Relaxed structures from a DFT study of these cases:
- HfCl4 adsorbed on a full inhibitor layer of 3-hexyne (bound by hexyne → C6H9* + ½ H2; 3.4 per nm²) on bare W(110)
- the reaction HfCl4 → HfCl3* + Cl* at a full inhibitor layer of 3-hexyne (bound by hexyne → C6H9* + ½ H2; 3.4 per nm²) on bare W(110)
- HfCl4 adsorbed on a full inhibitor layer of 3-hexyne (bound by hexyne → C6H9* + ½ H2; 3.4 per nm²), less one molecule per cell, on bare W(110)
- the reaction HfCl4 → HfCl3* + Cl* at a full inhibitor layer of 3-hexyne (bound by hexyne → C6H9* + ½ H2; 3.4 per nm²), less one molecule per cell, on bare W(110)

They can include metastable forms and reference structures, such as a clean host or a free molecule. Learned potentials proposed many of the starting structures, and made any amorphous part.

A slab (C24Cl4H36HfW84), relaxed in r2SCAN+rVV10 with the first 42 atoms held:
149
Lattice="12.9382 0 0 -5.9863 11.47 0 0 0 30" pbc="T T F"
W 3.862 0.273 6
W 11.586 0.819 6
W 6.373 1.365 6
W 1.159 1.912 6
W 8.883 2.458 6
W 3.669 3.004 6
W -1.545 3.55 6
W 6.179 4.096 6
W 0.965 4.643 6
W 8.69 5.189 6
W 3.476 5.735 6
W -1.738 6.281 6
W 5.986 6.827 6
W 0.772 7.374 6
W 8.497 7.92 6
W 3.283 8.466 6
W -1.931 9.012 6
W 5.793 9.558 6
W 0.579 10.104 6
W -4.635 10.651 6
W 3.09 11.197 6
W 0 0 8.235
W 7.724 0.546 8.235
W 2.51 1.092 8.235
W 10.235 1.639 8.235
W 5.021 2.185 8.235
W -0.193 2.731 8.235
W 7.531 3.277 8.235
W 2.317 3.823 8.235
W 10.042 4.37 8.235
W 4.828 4.916 8.235
W -0.386 5.462 8.235
W 7.338 6.008 8.235
W 2.124 6.554 8.235
W -3.09 7.101 8.235
W 4.635 7.647 8.235
W -0.579 8.193 8.235
W 7.145 8.739 8.235
W 1.931 9.285 8.235
W -3.283 9.832 8.235
W 4.441 10.378 8.235
W -0.772 10.924 8.235
W 6.37 1.366 10.445
W 8.886 2.439 10.448
W 3.675 3.026 10.435
W -1.725 6.285 10.45
W 8.504 7.933 10.441
W -4.637 10.644 10.445
W 3.865 0.289 10.474
W 11.565 0.798 10.487
W 1.16 1.915 10.488
W -1.532 3.557 10.476
W 6.172 4.09 10.48
W 0.98 4.66 10.496
W 8.688 5.173 10.465
W 3.474 5.743 10.469
W 5.994 6.83 10.499
W 0.765 7.377 10.508
W 3.305 8.471 10.514
W -1.927 9.002 10.472
W 5.813 9.565 10.476
W 0.569 10.096 10.483
W 3.071 11.184 10.475
W 7.698 0.523 12.627
W 2.521 1.136 12.612
W 10.209 1.678 12.637
W 7.537 3.284 12.647
W 9.993 4.309 12.614
W -3.078 7.041 12.59
W -3.328 9.848 12.613
W -0.771 10.96 12.64
W 0.045 0.051 12.713
W 5.005 2.175 12.687
W -0.21 2.737 12.669
W 2.327 3.817 12.652
W 4.84 4.921 12.671
W -0.419 5.473 12.725
W 7.331 6.004 12.663
W 4.679 7.665 12.699
W -0.575 8.215 12.732
W 7.168 8.75 12.697
W 2.187 6.578 12.762
W 1.888 9.28 12.772
W 4.463 10.374 12.759
C 9.369 0.466 14.211
C 5.822 3.48 14.159
C 0.645 3.975 14.213
C 6.604 4.669 14.236
C 1.292 5.244 14.157
C 6.176 10.205 14.191
C 2.8 10.638 14.178
C 5.522 8.945 14.283
Cl -2.348 5.605 14.625
Cl -2.322 10.841 14.769
C 5.233 2.39 14.925
C 1.961 6.201 15.003
Hf -3.02 8.408 14.999
C 2.179 9.677 15.038
C 6.715 11.313 14.95
H 11.939 0.552 15.243
H 5.963 1.693 15.331
H 10.506 1.926 15.302
H 3.289 3.192 15.348
Cl -0.669 8.109 15.284
H 2.807 8.841 15.324
H -0.184 2.377 15.399
H 8.126 2.645 15.404
H 7.369 6.269 15.425
H 1.316 6.978 15.395
C 9.708 1.193 15.51
C 7.195 5.194 15.536
H 3.851 5.303 15.545
H 4.412 7.571 15.461
C 0.39 3.296 15.56
H 8.198 4.769 15.626
C 5.242 8.268 15.611
C 4.054 2.594 15.841
H 6.106 7.638 15.834
H 0.501 10.818 15.819
H 1.366 2.954 15.915
H -4.633 10.236 15.934
H 1.5 0.524 16.05
C 2.967 5.733 16.019
C -5.196 11.165 16.036
H 3.609 1.635 16.109
C 8.557 1.963 16.139
H 10.131 0.48 16.226
C 1.321 10.183 16.17
H 7.766 1.306 16.492
H -1.362 4.158 16.533
C -0.279 4.132 16.649
H 0.084 5.161 16.648
H 4.231 9.92 16.612
H 2.545 4.966 16.68
H 3.283 6.557 16.661
H 4.326 3.101 16.775
C 6.443 4.93 16.832
H 5.44 5.352 16.821
C 4.978 9.156 16.821
H 0.899 9.372 16.759
H 1.935 10.776 16.858
H 8.916 2.556 16.984
H 6.362 3.858 17.018
Cl 8.758 7.804 17
H -5.667 11.119 17.024
H 5.894 9.642 17.149
H -0.064 3.697 17.628
H 6.992 5.381 17.66
H 4.613 8.547 17.652

A slab (C24Cl4H36HfW84), relaxed in r2SCAN+rVV10 with the first 42 atoms held:
149
Lattice="12.9382 0 0 -5.9863 11.47 0 0 0 30" pbc="T T F"
W 3.862 0.273 6
W 11.586 0.819 6
W 6.373 1.365 6
W 1.159 1.912 6
W 8.883 2.458 6
W 3.669 3.004 6
W -1.545 3.55 6
W 6.179 4.096 6
W 0.965 4.643 6
W 8.69 5.189 6
W 3.476 5.735 6
W -1.738 6.281 6
W 5.986 6.827 6
W 0.772 7.374 6
W 8.497 7.92 6
W 3.283 8.466 6
W -1.931 9.012 6
W 5.793 9.558 6
W 0.579 10.104 6
W -4.635 10.651 6
W 3.09 11.197 6
W 0 0 8.235
W 7.724 0.546 8.235
W 2.51 1.092 8.235
W 10.235 1.639 8.235
W 5.021 2.185 8.235
W -0.193 2.731 8.235
W 7.531 3.277 8.235
W 2.317 3.823 8.235
W 10.042 4.37 8.235
W 4.828 4.916 8.235
W -0.386 5.462 8.235
W 7.338 6.008 8.235
W 2.124 6.554 8.235
W -3.09 7.101 8.235
W 4.635 7.647 8.235
W -0.579 8.193 8.235
W 7.145 8.739 8.235
W 1.931 9.285 8.235
W -3.283 9.832 8.235
W 4.441 10.378 8.235
W -0.772 10.924 8.235
W 6.379 1.366 10.44
W 3.669 3.015 10.443
W -1.734 6.274 10.445
W 8.49 7.917 10.41
W 3.866 0.284 10.486
W 11.569 0.804 10.488
W 1.157 1.921 10.482
W 8.896 2.453 10.475
W -1.537 3.56 10.479
W 6.181 4.09 10.487
W 0.977 4.654 10.481
W 8.681 5.176 10.475
W 3.476 5.737 10.457
W 5.984 6.826 10.49
W 0.765 7.376 10.491
W 3.301 8.472 10.512
W -1.931 9.019 10.475
W 5.808 9.567 10.465
W 0.575 10.097 10.477
W -4.623 10.651 10.472
W 3.075 11.19 10.474
W -3.154 7.111 12.531
W 7.699 0.527 12.635
W 10.22 1.675 12.644
W 2.327 3.8 12.647
W 7.152 8.754 12.637
W -3.315 9.762 12.628
W -0.749 10.959 12.629
W 0.058 0.054 12.71
W 2.56 1.107 12.673
W 5.023 2.19 12.672
W -0.191 2.732 12.667
W 7.533 3.288 12.662
W 10.051 4.367 12.739
W 4.832 4.927 12.667
W -0.378 5.464 12.683
W 7.332 6.001 12.689
W 2.2 6.58 12.743
W 4.672 7.662 12.699
W 1.877 9.265 12.745
W -0.604 8.161 12.754
W 4.466 10.38 12.751
C 2.798 10.615 14.146
C 9.389 0.436 14.219
C 5.81 3.482 14.16
C 0.643 3.983 14.231
C 1.317 5.234 14.158
C 6.159 10.203 14.15
C 6.547 4.694 14.262
C 5.556 8.915 14.278
Cl -2.416 11.03 14.515
C 5.177 2.412 14.915
C 1.958 6.242 14.962
Hf -2.27 6.545 14.972
C 2.239 9.622 15.008
C 6.802 11.207 14.963
H 2.897 8.784 15.198
H 12.115 0.513 15.317
H 5.879 1.694 15.335
H 3.257 3.301 15.329
Cl 10.199 4.186 15.285
Cl -0.708 8.328 15.27
H 3.923 5.468 15.378
H 1.279 6.992 15.356
H 8.108 2.513 15.505
H -0.53 2.675 15.458
H 7.205 6.313 15.494
C 9.663 1.012 15.603
H 10.51 1.702 15.555
C 0.344 3.324 15.576
C 7.052 5.236 15.586
H 5.192 7.289 15.641
H 8.052 4.832 15.717
C 5.598 8.3 15.678
H -4.52 9.963 15.695
H 1.171 2.645 15.804
C 3.986 2.648 15.811
C 3.079 5.918 15.905
H 6.667 8.18 15.89
H 3.487 1.704 16.04
H 0.579 10.655 15.97
C -5.116 10.823 16.001
H 1.55 0.18 16.222
C 8.472 1.753 16.2
C 1.442 10.031 16.219
H 9.97 0.195 16.263
H 7.646 1.08 16.413
H -0.349 5.215 16.439
H 3.424 6.826 16.401
H 2.785 5.218 16.695
H 4.266 3.105 16.766
C 0.121 4.275 16.752
Cl -3.572 7.347 16.82
C 4.987 9.068 16.846
H 1.089 9.168 16.778
H 5.277 10.117 16.824
C 6.297 4.928 16.874
H 5.277 5.303 16.884
H 3.9 9.023 16.865
H 2.081 10.601 16.903
H 7.333 10.554 16.944
H 8.758 2.254 17.127
H 6.27 3.853 17.052
H 1.06 4.548 17.229
H -0.526 3.822 17.503
H 6.838 5.393 17.701
H 5.355 8.641 17.782
